Relaxed structures: Rb2AgAuH6

One point defect at a time was put into Rb2AgAuH6: Rb vacancy; Ag vacancy. The perfect cell has 40 atoms. Its lattice was held, and the atoms relaxed.

Rb2AgAuH6 (I4/mmm), relaxed in r2SCAN:
{"group": "I4/mmm", "cell": {"a": 5.957, "c": 9.119}, "sites": [["Ag", "2a", 0, 0, 0], ["Au", "2b", 0, 0, 0.5], ["H", "4e", 0, 0, 0.1866], ["H", "8h", 0.1956, 0.1956, 0.5], ["Rb", "4d", 0, 0.5, 0.25]]}

Rb2AgAuH6 (I4/mmm), relaxed in r2SCAN+D3(BJ):
{"group": "I4/mmm", "cell": {"a": 5.859, "c": 9.015}, "sites": [["Ag", "2a", 0, 0, 0], ["Au", "2b", 0, 0, 0.5], ["H", "4e", 0, 0, 0.1889], ["H", "8h", 0.1993, 0.1993, 0.5], ["Rb", "4d", 0, 0.5, 0.25]]}

A neutral Rb vacancy in Rb2AgAuH6 (I4/mmm), 40-atom cell, relaxed in r2SCAN:
{"group": "I-42m", "cell": {"a": 8.425, "c": 18.237}, "sites": [["Ag", "8i", 0.2426, 0.2426, 0.8749], ["Au", "8i", 0.2436, 0.2436, 0.1271], ["H", "8i", 0.2381, 0.2381, 0.9676], ["H", "8i", 0.2497, 0.2497, 0.2817], ["H", "16j", 0.0465, 0.2448, 0.1265], ["H", "16j", 0.0608, 0.2557, 0.6268], ["Rb", "2a", 0, 0, 0], ["Rb", "4c", 0, 0.5, 0], ["Rb", "4d", 0, 0.5, 0.25], ["Rb", "4e", 0, 0, 0.2575]]}

A neutral Rb vacancy in Rb2AgAuH6 (I4/mmm), 40-atom cell, relaxed in PBEsol:
{"group": "I-42m", "cell": {"a": 8.239, "c": 17.855}, "sites": [["Ag", "8i", 0.2422, 0.2422, 0.3789], ["Au", "8i", 0.2452, 0.2452, 0.6225], ["H", "8i", 0.2446, 0.2446, 0.2835], ["H", "8i", 0.249, 0.249, 0.974], ["H", "16j", 0.042, 0.244, 0.6237], ["H", "16j", 0.0514, 0.2553, 0.1224], ["Rb", "2a", 0, 0, 0], ["Rb", "4c", 0, 0.5, 0], ["Rb", "4d", 0, 0.5, 0.25], ["Rb", "4e", 0, 0, 0.2478]]}

A neutral Rb vacancy in Rb2AgAuH6 (I4/mmm), 40-atom cell, relaxed in r2SCAN+D3(BJ):
{"group": "I-42m", "cell": {"a": 8.286, "c": 18.029}, "sites": [["Ag", "8i", 0.2428, 0.2428, 0.3781], ["Au", "8i", 0.2455, 0.2455, 0.6237], ["H", "8i", 0.2446, 0.2446, 0.2837], ["H", "8i", 0.2482, 0.2482, 0.972], ["H", "16j", 0.0456, 0.2445, 0.6248], ["H", "16j", 0.0542, 0.2551, 0.1232], ["Rb", "2a", 0, 0, 0], ["Rb", "4c", 0, 0.5, 0], ["Rb", "4d", 0, 0.5, 0.25], ["Rb", "4e", 0, 0, 0.2479]]}

A neutral Ag vacancy in Rb2AgAuH6 (I4/mmm), 40-atom cell, spin-polarized, relaxed in r2SCAN:
{"group": "I4/mmm", "cell": {"a": 8.425, "c": 18.237}, "sites": [["Ag", "2b", 0, 0, 0.5], ["Ag", "4d", 0, 0.5, 0.25], ["Au", "4c", 0, 0.5, 0], ["Au", "4e", 0, 0, 0.241], ["H", "4e", 0, 0, 0.1406], ["H", "4e", 0, 0, 0.4069], ["H", "8g", 0, 0.5, 0.1567], ["H", "8i", 0, 0.3059, 0], ["H", "8j", 0, 0.3042, 0.5], ["H", "16n", 0, 0.1961, 0.2471], ["Rb", "16m", 0.2465, 0.2465, 0.374]]}

A neutral Ag vacancy in Rb2AgAuH6 (I4/mmm), 40-atom cell, spin-polarized, relaxed in PBEsol:
{"group": "I4/mmm", "cell": {"a": 8.239, "c": 17.855}, "sites": [["Ag", "2b", 0, 0, 0.5], ["Ag", "4d", 0, 0.5, 0.25], ["Au", "4c", 0, 0.5, 0], ["Au", "4e", 0, 0, 0.2431], ["H", "4e", 0, 0, 0.1415], ["H", "4e", 0, 0, 0.4045], ["H", "8g", 0, 0.5, 0.1547], ["H", "8i", 0, 0.3006, 0], ["H", "8j", 0, 0.2974, 0.5], ["H", "16n", 0, 0.2031, 0.2493], ["Rb", "16m", 0.2479, 0.2479, 0.3745]]}

A neutral Ag vacancy in Rb2AgAuH6 (I4/mmm), 40-atom cell, spin-polarized, relaxed in r2SCAN+D3(BJ):
{"group": "I4/mmm", "cell": {"a": 8.286, "c": 18.029}, "sites": [["Ag", "2b", 0, 0, 0.5], ["Ag", "4d", 0, 0.5, 0.25], ["Au", "4c", 0, 0.5, 0], ["Au", "4e", 0, 0, 0.242], ["H", "4e", 0, 0, 0.14], ["H", "4e", 0, 0, 0.4058], ["H", "8g", 0, 0.5, 0.1557], ["H", "8i", 0, 0.3025, 0], ["H", "8j", 0, 0.3005, 0.5], ["H", "16n", 0, 0.1999, 0.248], ["Rb", "16m", 0.2475, 0.2475, 0.3745]]}
